Relaxed structures: Pbam PbZrO3(100) on Fm-3m BaO(100)

1 cell of PbZrO3(100) on 6 of BaO(100), with [001] along [011]; the film is strained by −0.9% and −4.8% in the plane and +2.6% along its normal. The learned potential PET-MAD placed the film on the substrate, for up to three pairs of terminations. DFT then relaxed up to 6 Å on each side of the interface, with the rest of the substrate held and the rest of the film rigid, and the same atoms of each slab alone.

The interface (42 Ba, 126 O, 28 Pb and 28 Zr atoms), relaxed in r2SCAN+rVV10:
224
Lattice="7.8013 0 0 0 11.702 0 0 0 53.76" pbc="T T F"
Ba -0.001 3.9 6.63
Ba 3.9 3.9 6.63
Ba -0.001 7.8 6.63
Ba 3.9 7.8 6.63
Ba -0.001 11.701 6.63
Ba 3.9 11.701 6.63
O 1.946 1.942 6.768
O 5.846 1.942 6.768
O 1.946 5.843 6.768
O 5.846 5.843 6.768
O 1.946 9.743 6.768
O 5.846 9.743 6.768
O 3.893 0.004 9.302
O 7.794 0.004 9.302
O 3.893 3.905 9.302
O 7.794 3.905 9.302
O 3.893 7.806 9.302
O 7.794 7.806 9.302
Ba 1.953 1.954 9.36
Ba 5.854 1.954 9.36
Ba 1.953 5.855 9.36
Ba 5.854 5.855 9.36
Ba 1.953 9.755 9.36
Ba 5.854 9.755 9.36
Ba 0 0 12.14
Ba 3.901 0 12.14
O 1.95 1.95 12.14
O 5.851 1.95 12.14
Ba 0 3.901 12.14
Ba 3.901 3.901 12.14
O 1.95 5.851 12.14
O 5.851 5.851 12.14
Ba 0 7.801 12.14
Ba 3.901 7.801 12.14
O 1.95 9.752 12.14
O 5.851 9.752 12.14
O 0 0 14.898
O 3.901 0 14.898
Ba 1.95 1.95 14.898
Ba 5.851 1.95 14.898
O 0 3.901 14.898
O 3.901 3.901 14.898
Ba 1.95 5.851 14.898
Ba 5.851 5.851 14.898
O 0 7.801 14.898
O 3.901 7.801 14.898
Ba 1.95 9.752 14.898
Ba 5.851 9.752 14.898
Ba 0 0 17.656
Ba 3.901 0 17.656
O 1.95 1.95 17.656
O 5.851 1.95 17.656
Ba 0 3.901 17.656
Ba 3.901 3.901 17.656
O 1.95 5.851 17.656
O 5.851 5.851 17.656
Ba 0 7.801 17.656
Ba 3.901 7.801 17.656
O 1.95 9.752 17.656
O 5.851 9.752 17.656
O 3.898 3.971 20.219
O 3.894 7.69 20.286
Ba 1.925 9.854 20.34
Ba 5.88 9.855 20.341
Ba 1.974 5.768 20.431
Ba 5.831 5.768 20.427
O 7.794 7.734 20.359
O 3.898 11.694 20.544
O -0.001 0.037 20.57
Ba 2.004 2.038 20.617
Ba 5.797 2.037 20.613
O 7.8 3.933 20.758
Ba 3.915 7.82 22.817
Ba 0.011 7.933 22.933
O 2.026 9.666 22.921
O 5.804 9.679 22.922
O 1.936 1.861 23.249
O 5.879 1.859 23.239
Ba 3.896 11.587 23.185
Ba 7.792 0.042 23.318
Ba 7.796 3.791 23.464
O 1.824 5.969 23.574
O 5.992 5.973 23.574
Ba 3.886 2.972 24.974
O 3.906 6.936 25.211
Zr 1.968 6.358 25.539
Zr 5.844 6.36 25.54
O 0.006 6.845 25.547
Pb 3.903 9.273 25.968
Pb 0.003 9.392 26.034
O 2.101 4.676 26.548
O 5.712 4.681 26.552
O 2.13 8.091 26.784
O 5.682 8.094 26.782
O 2.432 1.936 27.049
O 5.36 1.94 27.041
O 1.499 10.791 27.126
O 6.315 10.794 27.129
Pb 0.011 0.524 28.071
Pb 3.903 0.671 28.203
Zr 1.998 3.457 28.227
Zr 5.806 3.453 28.223
O 3.905 9.624 28.229
O 0.004 8.78 28.366
O 0.001 3.305 28.467
Zr 1.924 9.385 28.626
Zr 5.886 9.387 28.626
O 3.903 3.951 28.813
Pb -0.001 6.326 28.811
Pb 3.904 6.484 28.779
O 1.618 4.991 29.921
O 6.187 4.989 29.923
O 2.251 7.775 29.864
O 5.559 7.773 29.861
O 2.208 2.104 30.003
O 5.596 2.1 30
O 1.652 10.803 30.039
O 6.152 10.799 30.044
Pb 3.905 3.487 31.132
Pb 0.003 3.566 31.052
O 3.903 6.005 31.131
O 0.002 6.868 31.259
Zr 1.953 0.591 31.387
Zr 5.853 0.59 31.387
Zr 1.954 6.442 31.556
Zr 5.853 6.441 31.556
O 0.002 1.018 31.693
Pb 3.904 9.324 31.725
O 3.903 0.201 31.813
Pb 0.003 9.415 31.775
O 2.227 8.008 32.838
O 5.581 8.008 32.837
O 1.745 4.988 32.98
O 6.059 4.987 32.98
O 1.588 10.838 32.979
O 6.219 10.838 32.98
O 2.229 1.97 33.118
O 5.578 1.972 33.116
O 3.904 9.771 34.145
Pb 0.004 0.559 34.184
Pb 3.902 0.654 34.23
O 0.003 8.956 34.263
Zr 1.954 3.532 34.404
Zr 5.852 3.532 34.404
Zr 1.954 9.383 34.569
Zr 5.853 9.384 34.569
O 0.002 3.106 34.703
Pb 3.903 6.501 34.744
O 3.903 3.921 34.833
Pb 0.002 6.408 34.788
O 2.223 7.818 35.853
O 5.582 7.819 35.854
O 1.588 4.99 35.993
O 6.218 4.989 35.994
O 1.743 10.838 35.995
O 6.066 10.836 35.997
O 2.224 2.155 36.135
O 5.581 2.153 36.134
Pb 3.904 3.469 37.248
Pb 0.003 3.564 37.198
O 3.903 6.054 37.155
O 0.002 6.868 37.29
Zr 1.953 0.591 37.418
Zr 5.853 0.59 37.418
Zr 1.954 6.442 37.587
Zr 5.853 6.441 37.588
O 0.002 1.018 37.724
O 3.903 0.201 37.845
Pb 3.904 9.324 37.757
Pb 0.003 9.415 37.806
O 2.227 8.008 38.869
O 5.581 8.008 38.868
O 1.745 4.988 39.011
O 6.059 4.987 39.012
O 1.588 10.838 39.01
O 6.219 10.838 39.011
O 2.229 1.97 39.15
O 5.578 1.972 39.148
Pb 0.004 0.559 40.215
O 3.904 9.771 40.177
Pb 3.902 0.654 40.262
O 0.003 8.956 40.294
Zr 1.954 3.532 40.435
Zr 5.852 3.532 40.436
Zr 1.954 9.383 40.601
Zr 5.853 9.384 40.601
O 0.002 3.106 40.734
Pb 0.002 6.408 40.82
Pb 3.903 6.501 40.775
O 3.903 3.921 40.865
O 5.532 7.843 41.872
O 2.28 7.851 41.881
O 1.58 5.008 41.975
O 6.224 5.008 41.976
O 1.728 10.864 42.012
O 6.085 10.857 42.024
O 2.18 2.186 42.198
O 5.625 2.182 42.196
O 3.901 6.033 43.135
Pb 3.903 3.482 43.232
Pb 0.006 3.613 43.167
O 0 6.884 43.257
Zr 1.906 0.541 43.431
Zr 5.899 0.545 43.439
Zr 1.971 6.505 43.618
Zr 5.831 6.495 43.614
O 0.005 1.141 43.839
O 3.904 0.491 43.91
Pb 3.885 9.268 44.031
Pb 7.761 9.258 44.206
O 2.187 8.047 44.808
O 5.641 8.066 44.784
O 1.837 4.969 44.983
O 5.959 4.966 44.983
O 1.643 11.026 45.113
O 6.208 11.001 45.096
O 2.176 2.022 45.448
O 5.63 2.005 45.445
Pb 0.004 0.465 46.181
Pb 3.869 0.569 46.151
Zr 1.965 3.699 46.41
Zr 5.839 3.683 46.403
O 0.002 3.553 47.058
O 3.905 3.745 47.126

The strained slab of Pbam PbZrO3(100) alone (84 O, 28 Pb and 28 Zr atoms), relaxed in r2SCAN+rVV10:
140
Lattice="7.8013 0 0 0 11.702 0 0 0 35.84" pbc="T T F"
O 3.905 6.188 6.791
O 7.799 6.399 6.834
Zr 1.959 6.25 7.478
Zr 5.841 6.303 7.504
Pb 7.799 9.499 7.724
Pb 3.762 9.459 7.758
O 2.165 7.921 8.438
O 5.664 7.973 8.466
O 1.777 10.598 8.734
O 6.206 10.701 8.797
O 5.988 5.036 8.949
O 1.793 5.045 8.96
O 2.23 1.986 9.079
O 5.634 1.896 9.191
Pb 7.599 0.74 9.735
Pb 3.798 0.737 9.943
O 0.017 8.883 10.021
O 3.907 9.426 10.007
Zr 1.95 3.492 10.295
Zr 5.819 3.527 10.321
Zr 5.896 9.436 10.447
Zr 1.906 9.447 10.48
Pb 3.904 6.532 10.649
O 7.788 3.075 10.68
Pb 0.014 6.401 10.749
O 3.89 3.98 10.773
O 2.136 7.783 11.671
O 5.681 7.804 11.685
O 6.116 10.867 11.833
O 1.727 10.818 11.9
O 2.319 2.106 12.006
O 1.577 4.957 11.963
O 6.218 4.966 11.951
O 5.516 2.157 12.067
O 3.904 6.16 13.001
Pb 3.888 3.488 13.132
Pb 7.79 3.585 13.115
O 0.002 6.873 13.182
Zr 1.953 0.595 13.31
Zr 5.853 0.594 13.31
Zr 1.953 6.447 13.478
Zr 5.852 6.446 13.479
O 0.002 1.022 13.616
Pb 3.904 9.329 13.648
O 3.903 0.206 13.736
Pb 0.002 9.42 13.698
O 2.227 8.013 14.761
O 5.58 8.013 14.759
O 1.745 4.993 14.903
O 6.058 4.992 14.903
O 1.588 10.842 14.902
O 6.219 10.843 14.902
O 2.229 1.975 15.041
O 5.578 1.976 15.039
Pb 0.004 0.564 16.107
O 3.903 9.776 16.068
Pb 3.902 0.659 16.153
O 0.002 8.96 16.186
Zr 1.954 3.537 16.327
Zr 5.852 3.536 16.327
Zr 1.954 9.387 16.492
Zr 5.853 9.389 16.492
O 0.002 3.111 16.625
Pb 0.002 6.413 16.711
Pb 3.902 6.506 16.666
O 3.903 3.926 16.756
O 2.223 7.823 17.776
O 5.582 7.824 17.777
O 1.588 4.994 17.915
O 6.218 4.993 17.916
O 1.743 10.843 17.918
O 6.066 10.841 17.92
O 2.223 2.16 18.058
O 5.581 2.157 18.057
Pb 0.003 3.569 19.121
O 3.902 6.059 19.078
Pb 3.904 3.474 19.171
O 0.002 6.873 19.213
Zr 1.953 0.595 19.341
Zr 5.853 0.594 19.341
Zr 1.953 6.447 19.51
Zr 5.852 6.446 19.51
O 0.002 1.022 19.647
Pb 3.904 9.329 19.679
Pb 0.002 9.42 19.729
O 3.903 0.206 19.767
O 2.227 8.013 20.792
O 5.58 8.013 20.791
O 1.745 4.993 20.934
O 6.058 4.992 20.935
O 1.588 10.842 20.933
O 6.219 10.843 20.934
O 2.229 1.975 21.072
O 5.578 1.976 21.07
Pb 0.004 0.564 22.138
O 3.903 9.776 22.099
Pb 3.902 0.659 22.184
O 0.002 8.96 22.217
Zr 1.954 3.537 22.358
Zr 5.852 3.536 22.358
Zr 1.954 9.387 22.523
Zr 5.853 9.389 22.524
O 0.002 3.111 22.657
Pb 0.002 6.413 22.742
Pb 3.902 6.506 22.698
O 3.903 3.926 22.787
O 5.532 7.848 23.794
O 2.279 7.855 23.804
O 1.58 5.013 23.898
O 6.224 5.013 23.899
O 1.727 10.868 23.935
O 6.085 10.862 23.947
O 2.18 2.191 24.121
O 5.625 2.187 24.118
Pb 0.006 3.618 25.09
O 3.901 6.038 25.058
Pb 3.902 3.486 25.155
O 0 6.888 25.18
Zr 1.906 0.546 25.354
Zr 5.899 0.55 25.362
Zr 1.97 6.51 25.541
Zr 5.831 6.5 25.537
O 3.904 0.496 25.833
O 0.005 1.146 25.762
Pb 3.885 9.273 25.954
Pb 7.761 9.263 26.129
O 2.186 8.052 26.73
O 5.641 8.071 26.707
O 1.837 4.974 26.905
O 5.959 4.971 26.906
O 1.643 11.031 27.036
O 6.207 11.006 27.019
O 2.176 2.026 27.371
O 5.63 2.01 27.368
Pb 0.004 0.47 28.104
Pb 3.869 0.574 28.074
Zr 1.965 3.703 28.333
Zr 5.839 3.688 28.326
O 0.002 3.558 28.98
O 3.904 3.75 29.049

The interface (42 Ba, 126 O, 28 Pb and 28 Zr atoms), relaxed in r2SCAN+rVV10:
224
Lattice="7.8013 0 0 0 11.702 0 0 0 53.76" pbc="T T F"
Ba -0.001 3.9 6.655
Ba 3.9 3.9 6.655
Ba -0.001 7.8 6.655
Ba 3.9 7.8 6.655
Ba -0.001 11.701 6.655
Ba 3.9 11.701 6.655
O 1.946 1.942 6.793
O 5.846 1.942 6.793
O 1.946 5.843 6.793
O 5.846 5.843 6.793
O 1.946 9.743 6.793
O 5.846 9.743 6.793
O 3.893 0.004 9.327
O 7.794 0.004 9.327
O 3.893 3.905 9.327
O 7.794 3.905 9.327
O 3.893 7.806 9.327
O 7.794 7.806 9.327
Ba 1.953 1.954 9.385
Ba 5.854 1.954 9.385
Ba 1.953 5.855 9.385
Ba 5.854 5.855 9.385
Ba 1.953 9.755 9.385
Ba 5.854 9.755 9.385
Ba 0 0 12.165
Ba 3.901 0 12.165
O 1.95 1.95 12.165
O 5.851 1.95 12.165
Ba 0 3.901 12.165
Ba 3.901 3.901 12.165
O 1.95 5.851 12.165
O 5.851 5.851 12.165
Ba 0 7.801 12.165
Ba 3.901 7.801 12.165
O 1.95 9.752 12.165
O 5.851 9.752 12.165
O 0 0 14.923
O 3.901 0 14.923
Ba 1.95 1.95 14.923
Ba 5.851 1.95 14.923
O 0 3.901 14.923
O 3.901 3.901 14.923
Ba 1.95 5.851 14.923
Ba 5.851 5.851 14.923
O 0 7.801 14.923
O 3.901 7.801 14.923
Ba 1.95 9.752 14.923
Ba 5.851 9.752 14.923
Ba 0 0 17.681
Ba 3.901 0 17.681
O 1.95 1.95 17.681
O 5.851 1.95 17.681
Ba 0 3.901 17.681
Ba 3.901 3.901 17.681
O 1.95 5.851 17.681
O 5.851 5.851 17.681
Ba 0 7.801 17.681
Ba 3.901 7.801 17.681
O 1.95 9.752 17.681
O 5.851 9.752 17.681
O 0.013 0.071 20.332
O 0.001 3.827 20.277
Ba 1.929 1.982 20.422
Ba 5.903 1.973 20.414
O 3.907 3.829 20.442
Ba 5.794 9.701 20.415
Ba 1.883 5.797 20.505
Ba 5.882 5.802 20.503
Ba 1.953 9.697 20.455
O 3.896 0.083 20.633
O 3.88 7.762 20.564
O 7.774 7.828 20.551
Ba 0.016 0.13 22.952
Ba 3.98 3.66 23.045
O 2.024 9.715 23.04
O 5.992 9.879 22.963
O 1.954 5.861 23.08
O 5.881 5.862 23.089
Ba 7.682 7.878 23.204
Ba 3.793 7.611 23.306
Ba 3.967 11.387 23.316
O 6.083 2.086 23.526
O 1.867 2.113 23.572
Ba 0.072 4.323 24.115
O 4.002 1.589 25.259
O 0.072 1.004 25.42
Zr 2.015 1.746 25.612
Zr 5.986 1.794 25.636
Pb 0.613 10.165 25.787
Pb 4.091 5.071 25.994
O 6.217 3.558 26.414
O 1.853 3.429 26.557
O 2.154 0.02 26.824
O 6.708 9.27 27.035
O 5.812 0.507 27.243
O 2.555 6.202 27.153
O 5.528 6.284 27.194
O 1.768 8.988 27.273
O 4.072 4.095 28.086
Pb 0.103 7.708 28.273
O 0.146 4.83 28.363
Pb 3.93 7.532 28.401
Zr 6.046 10.603 28.414
Zr 2.091 4.663 28.489
Zr 6.01 4.737 28.504
Zr 2.196 10.569 28.517
Pb 0.159 1.854 28.712
Pb 4.125 1.796 28.831
O 4.127 10.09 28.755
O 0.208 11.065 28.902
O 6.103 2.962 29.684
O 1.996 3.041 29.792
O 2.414 6.068 30.009
O 6.442 9 30.022
O 5.734 6.024 30.069
O 1.76 9.043 30.08
O 2.486 0.141 30.169
O 5.704 0.14 30.166
O 0.175 1.468 31.084
Pb 0.167 10.48 31.199
O 4.079 2.126 31.294
Pb 4.11 10.577 31.315
Zr 2.129 7.549 31.422
Zr 6.03 7.55 31.422
Zr 2.128 1.698 31.592
Zr 6.031 1.7 31.591
O 4.08 7.977 31.728
Pb 0.18 4.581 31.761
Pb 4.08 4.672 31.81
O 0.179 7.16 31.849
O 1.856 3.265 32.872
O 6.304 3.265 32.873
O 2.334 0.245 33.016
O 5.822 0.245 33.016
O 2.495 6.095 33.015
O 5.665 6.095 33.014
O 1.854 8.931 33.152
O 6.306 8.929 33.154
O 0.179 5.029 34.181
Pb 4.081 7.519 34.22
O 4.08 4.213 34.298
Pb 0.178 7.613 34.266
Zr 2.128 10.491 34.44
Zr 6.031 10.492 34.439
Zr 2.129 4.641 34.605
Zr 6.031 4.64 34.605
O 4.079 10.066 34.738
Pb 4.079 1.665 34.824
Pb 0.178 1.759 34.779
O 0.179 10.881 34.869
O 1.858 3.076 35.889
O 6.3 3.075 35.888
O 2.494 0.246 36.029
O 5.665 0.247 36.028
O 2.342 6.093 36.032
O 5.821 6.095 36.03
O 1.857 9.112 36.169
O 6.301 9.114 36.17
O 0.178 1.311 37.19
Pb 4.08 10.524 37.234
O 4.079 2.126 37.325
Pb 0.18 10.429 37.284
Zr 2.129 7.549 37.454
Zr 6.03 7.55 37.453
Zr 2.128 1.698 37.623
Zr 6.031 1.7 37.622
Pb 0.18 4.581 37.792
Pb 4.08 4.672 37.842
O 4.08 7.977 37.76
O 0.179 7.16 37.88
O 1.856 3.265 38.903
O 6.304 3.265 38.904
O 2.334 0.245 39.047
O 5.822 0.245 39.047
O 2.495 6.095 39.046
O 5.665 6.095 39.046
O 1.854 8.931 39.183
O 6.306 8.929 39.185
O 0.179 5.029 40.212
O 4.08 4.213 40.329
Pb 4.081 7.519 40.251
Pb 0.178 7.613 40.297
Zr 2.128 10.491 40.471
Zr 6.031 10.492 40.471
Zr 2.129 4.641 40.636
Zr 6.031 4.64 40.636
Pb 0.178 1.759 40.81
O 4.079 10.066 40.769
Pb 4.079 1.665 40.855
O 0.179 10.881 40.9
O 2.494 0.335 41.963
O 5.659 0.328 41.97
O 1.779 3.17 42.034
O 6.365 3.152 42.015
O 2.272 6.082 42.052
O 5.888 6.067 42.069
O 1.904 9.228 42.232
O 6.265 9.215 42.214
O 0.176 1.204 43.122
O 4.083 7.995 43.151
Pb 4.074 10.288 43.182
Pb 0.177 10.289 43.292
O 4.075 2.095 43.425
Zr 2.145 7.508 43.529
Zr 6.025 7.516 43.529
Zr 2.123 1.646 43.594
Zr 6.03 1.659 43.579
Pb 0.205 4.56 43.829
Pb 4.105 4.734 43.836
O 0.185 7.644 43.806
O 6.56 3.14 44.932
O 1.552 3.088 44.964
O 2.663 6.121 44.961
O 5.499 6.146 44.973
O 2.084 0.293 45.179
O 6.133 0.365 45.232
O 5.75 8.944 45.235
O 2.44 8.905 45.264
Pb 0.116 2.089 46.317
Pb 4.07 7.263 46.3
Zr 2.174 10.462 46.376
Zr 6.016 10.476 46.372
O 0.193 10.459 47.011
O 4.096 10.532 47.131

The strained slab of Pbam PbZrO3(100) alone (84 O, 28 Pb and 28 Zr atoms), relaxed in r2SCAN+rVV10:
140
Lattice="7.8013 0 0 0 11.702 0 0 0 35.84" pbc="T T F"
O 4.15 1.621 6.813
O 0.236 1.682 6.94
Zr 2.225 1.712 7.565
Zr 6.066 1.652 7.576
Pb 7.665 9.964 7.605
Pb 4.052 4.896 7.66
O 6.195 0.006 8.669
O 2.481 3.288 8.656
O 5.793 3.142 8.752
O 2.196 0.298 8.878
O 5.525 5.965 8.949
O 1.436 9.184 8.934
O 2.695 6.079 9.014
O 6.45 8.939 9.101
O 0.214 4.488 10.139
Pb 4.236 7.439 10.122
Pb 0.269 7.653 10.208
Zr 2.121 10.539 10.329
Zr 6.056 4.635 10.415
Zr 2.167 4.687 10.425
Zr 6.007 10.509 10.412
O 4.058 10.065 10.514
Pb 0.189 1.883 10.628
Pb 4.062 1.892 10.757
O 4.101 4.168 10.756
O 0.168 10.995 10.816
O 1.938 2.901 11.679
O 6.279 2.947 11.738
O 5.885 6.116 11.848
O 1.743 8.94 11.839
O 2.285 6.042 11.945
O 6.389 9.011 11.925
O 2.472 0.083 12.035
O 5.659 0.112 12.022
O 0.185 1.289 13.065
Pb 0.211 10.492 13.108
O 4.085 2.111 13.182
Pb 4.073 10.576 13.216
Zr 2.134 7.535 13.311
Zr 6.036 7.535 13.31
Zr 2.134 1.684 13.48
Zr 6.036 1.685 13.479
Pb 0.185 4.567 13.649
O 4.085 7.963 13.617
Pb 4.085 4.658 13.699
O 0.184 7.146 13.737
O 1.862 3.251 14.76
O 6.309 3.251 14.761
O 2.34 0.231 14.904
O 5.828 0.231 14.904
O 2.5 6.081 14.903
O 5.67 6.081 14.903
O 1.859 8.917 15.04
O 6.311 8.915 15.042
O 0.185 5.014 16.069
Pb 4.087 7.505 16.108
O 4.085 4.199 16.186
Pb 0.183 7.599 16.154
Zr 2.133 10.477 16.328
Zr 6.037 10.477 16.328
Zr 2.134 4.627 16.493
Zr 6.037 4.626 16.493
O 4.085 10.051 16.626
Pb 0.184 1.744 16.667
Pb 4.084 1.651 16.712
O 0.184 10.866 16.757
O 1.863 3.062 17.777
O 6.306 3.061 17.776
O 2.499 0.232 17.917
O 5.67 0.233 17.916
O 2.347 6.079 17.921
O 5.826 6.081 17.918
O 1.862 9.098 18.057
O 6.306 9.1 18.058
O 0.184 1.297 19.078
Pb 4.085 10.509 19.122
O 4.085 2.111 19.213
Pb 0.185 10.414 19.172
Zr 2.134 7.535 19.342
Zr 6.036 7.535 19.342
Zr 2.134 1.684 19.511
Zr 6.036 1.685 19.51
O 4.085 7.963 19.648
Pb 0.185 4.567 19.68
Pb 4.085 4.658 19.73
O 0.184 7.146 19.768
O 1.862 3.251 20.791
O 6.309 3.251 20.793
O 2.34 0.231 20.935
O 5.828 0.231 20.935
O 2.5 6.081 20.934
O 5.67 6.081 20.934
O 1.859 8.917 21.071
O 6.311 8.915 21.073
O 0.185 5.014 22.1
Pb 4.087 7.505 22.139
O 4.085 4.199 22.217
Pb 0.183 7.599 22.185
Zr 2.133 10.477 22.359
Zr 6.037 10.477 22.359
Zr 2.134 4.627 22.524
Zr 6.037 4.626 22.524
Pb 0.184 1.744 22.698
Pb 4.084 1.651 22.743
O 4.085 10.051 22.657
O 0.184 10.866 22.788
O 2.499 0.321 23.851
O 5.664 0.313 23.858
O 6.37 3.138 23.903
O 1.784 3.156 23.922
O 2.278 6.068 23.94
O 5.894 6.052 23.957
O 1.909 9.214 24.12
O 6.271 9.201 24.103
O 0.181 1.19 25.01
O 4.088 7.981 25.039
Pb 4.079 10.274 25.07
Pb 0.182 10.275 25.18
O 4.08 2.081 25.314
Zr 2.151 7.494 25.417
Zr 6.03 7.502 25.418
Zr 2.128 1.631 25.483
Zr 6.035 1.645 25.468
Pb 0.21 4.546 25.717
Pb 4.111 4.719 25.724
O 0.191 7.63 25.694
O 6.566 3.125 26.821
O 2.668 6.106 26.849
O 1.558 3.074 26.852
O 5.504 6.132 26.861
O 2.089 0.279 27.067
O 6.138 0.35 27.12
O 5.756 8.93 27.123
O 2.445 8.891 27.152
Pb 0.121 2.075 28.205
Pb 4.076 7.249 28.188
Zr 2.179 10.448 28.264
Zr 6.021 10.462 28.26
O 0.198 10.445 28.899
O 4.101 10.518 29.02
